Relaxed structures from a DFT study of interstitial In in InP (F-43m)

They can include metastable forms, forms that only their symmetry keeps from distorting, and reference structures, such as a clean host or a free molecule. Many lattices were held, and may come from another functional. Learned potentials proposed many of the starting structures, and made any amorphous part.

A supercell with the defect (109 In and 108 P atoms, charge +1), relaxed in r2SCAN:
217
Lattice="0 0 17.7201 0 17.7203 0 -17.7203 0 0" pbc="T T T"
P -16.16 1.556 1.397
P -16.219 13.249 1.45
P -13.249 16.218 1.45
P -1.556 16.16 1.397
P -10.331 1.479 1.474
P -4.47 1.502 1.451
P -7.391 4.439 1.472
P -13.257 4.465 1.478
P -1.502 4.47 1.451
P -16.242 7.389 1.474
P -10.327 7.393 1.478
P -4.439 7.391 1.472
P -13.281 10.329 1.472
P -7.393 10.327 1.477
P -1.479 10.332 1.474
P -10.329 13.281 1.472
P -4.464 13.257 1.478
P -7.389 16.242 1.474
In -0.004 0.004 2.95
In -11.789 2.973 2.944
In -14.748 5.932 2.944
In -2.973 11.789 2.944
In -5.932 14.748 2.944
In -14.623 0.001 2.953
In -8.86 0 2.954
In -3.095 -0.001 2.955
In -5.93 2.974 2.963
In 0.001 3.095 2.954
In -8.859 5.916 2.954
In -2.974 5.93 2.962
In -11.805 8.862 2.954
In -5.916 8.859 2.954
In 0 8.861 2.954
In -14.748 11.79 2.961
In -8.861 11.805 2.954
In -0.001 14.623 2.953
In -11.789 14.748 2.961
P -7.39 1.479 4.432
P -10.329 4.439 4.435
P -4.461 4.461 4.431
P -13.281 7.391 4.435
P -7.393 7.393 4.43
P -1.479 7.39 4.432
P -16.241 10.331 4.432
P -10.328 10.328 4.43
P -4.439 10.329 4.435
P -13.259 13.259 4.428
P -7.392 13.281 4.435
P -10.33 16.241 4.432
P -13.249 1.504 4.456
P -1.556 1.556 4.512
P -16.217 4.47 4.457
P -1.504 13.249 4.456
P -16.166 16.165 4.507
P -4.47 16.216 4.457
In -5.931 0.008 5.926
In -14.758 2.962 5.917
In -8.858 2.961 5.913
In -11.809 5.911 5.91
In -5.93 5.93 5.917
In -0.008 5.931 5.926
In -14.76 8.862 5.913
In -8.861 8.861 5.912
In -2.961 8.858 5.913
In -17.713 11.79 5.925
In -11.791 11.791 5.916
In -5.911 11.809 5.909
In -8.862 14.76 5.913
In -2.962 14.758 5.917
In -11.79 17.713 5.925
In -3.04 3.04 5.999
In -14.681 14.681 5.994
In 0 0 6.051
P -16.218 1.503 7.424
P -10.329 1.482 7.392
P -4.464 1.476 7.416
P -13.285 4.436 7.388
P -7.387 4.436 7.39
P -1.476 4.464 7.416
P -16.238 7.391 7.392
P -10.336 7.385 7.386
P -4.436 7.388 7.389
P -13.285 10.333 7.389
P -7.385 10.336 7.386
P -1.482 10.329 7.392
P -16.246 13.259 7.414
P -10.333 13.285 7.389
P -4.436 13.284 7.388
P -13.259 16.246 7.414
P -7.392 16.238 7.392
P -1.503 16.218 7.424
In -8.86 0 8.868
In -2.973 0.009 8.884
In -11.81 2.958 8.865
In -5.93 2.963 8.883
In -0.009 2.973 8.884
In -14.763 5.911 8.865
In -8.863 5.911 8.865
In -2.963 5.93 8.883
In -11.81 8.858 8.865
In -5.911 8.863 8.865
In 0 8.86 8.867
In -14.757 11.792 8.881
In -8.858 11.81 8.865
In -2.958 11.809 8.866
In -17.713 14.748 8.884
In -11.792 14.757 8.881
In -5.911 14.763 8.865
In -14.749 17.713 8.884
P -13.281 1.482 10.345
P -7.393 1.476 10.347
P -1.479 1.479 10.342
P -16.238 4.44 10.346
P -10.336 4.434 10.338
P -4.435 4.435 10.341
P -13.287 7.385 10.338
P -7.385 7.385 10.338
P -1.476 7.393 10.347
P -16.244 10.328 10.345
P -10.336 10.336 10.338
P -4.434 10.335 10.338
P -13.285 13.285 10.34
P -7.385 13.287 10.338
P -1.482 13.281 10.345
P -16.242 16.242 10.342
P -10.328 16.244 10.346
P -4.439 16.238 10.346
In -11.805 0.001 11.814
In -5.915 -0.001 11.814
In 0 0 11.814
In -14.76 2.96 11.813
In -8.861 2.96 11.814
In -2.959 2.959 11.812
In -11.81 5.91 11.812
In -5.911 5.911 11.815
In 0.001 5.916 11.814
In -14.759 8.86 11.814
In -8.86 8.86 11.814
In -2.96 8.861 11.814
In -11.81 11.81 11.815
In -5.91 11.81 11.812
In -0.001 11.805 11.814
In -14.761 14.761 11.812
In -8.86 14.759 11.814
In -2.96 14.76 11.813
P -16.241 1.479 13.284
P -10.327 1.476 13.28
P -4.439 1.482 13.282
P -13.285 4.435 13.287
P -7.384 4.433 13.289
P -1.482 4.439 13.282
P -16.244 7.393 13.28
P -10.336 7.385 13.288
P -4.433 7.384 13.289
P -13.287 10.337 13.289
P -7.385 10.335 13.289
P -1.476 10.327 13.28
P -16.238 13.281 13.282
P -10.337 13.287 13.289
P -4.435 13.285 13.287
P -13.281 16.238 13.282
P -7.393 16.244 13.28
P -1.479 16.241 13.284
In -14.748 0.009 14.743
In -17.711 2.973 14.744
In -11.789 2.963 14.743
In -14.757 5.93 14.744
In -2.963 11.789 14.743
In -0.009 14.748 14.742
In -5.93 14.757 14.744
In -2.973 17.711 14.744
In -8.86 0 14.757
In -5.912 2.956 14.762
In -8.859 5.911 14.762
In -2.956 5.912 14.763
In -11.81 8.862 14.761
In -5.91 8.859 14.762
In 0 8.86 14.757
In -14.764 11.809 14.763
In -8.861 11.81 14.761
In -11.809 14.764 14.763
P -13.257 1.477 16.21
P -7.391 1.481 16.235
P -1.503 1.503 16.204
P -10.332 4.436 16.238
P -4.436 4.436 16.238
P -16.242 4.461 16.213
P -13.284 7.388 16.238
P -7.385 7.385 16.24
P -1.481 7.391 16.235
P -16.239 10.328 16.234
P -10.335 10.335 16.24
P -4.435 10.332 16.238
P -13.285 13.285 16.237
P -7.387 13.284 16.238
P -1.477 13.257 16.21
P -16.217 16.217 16.203
P -10.328 16.239 16.234
P -4.461 16.242 16.213
In 0.001 -0.001 17.58
In -14.674 3.042 17.634
In -3.041 14.674 17.634
In -11.789 0.01 17.698
In -8.86 2.961 17.714
In -2.964 2.963 17.712
In -17.71 5.93 17.7
In -11.79 5.93 17.711
In -5.911 5.911 17.717
In -14.76 8.86 17.713
In -8.86 8.86 17.716
In -2.961 8.86 17.714
In -11.809 11.809 17.717
In -5.93 11.79 17.711
In -0.01 11.79 17.698
In -14.757 14.757 17.712
In -8.86 14.759 17.713
In -5.93 17.71 17.7
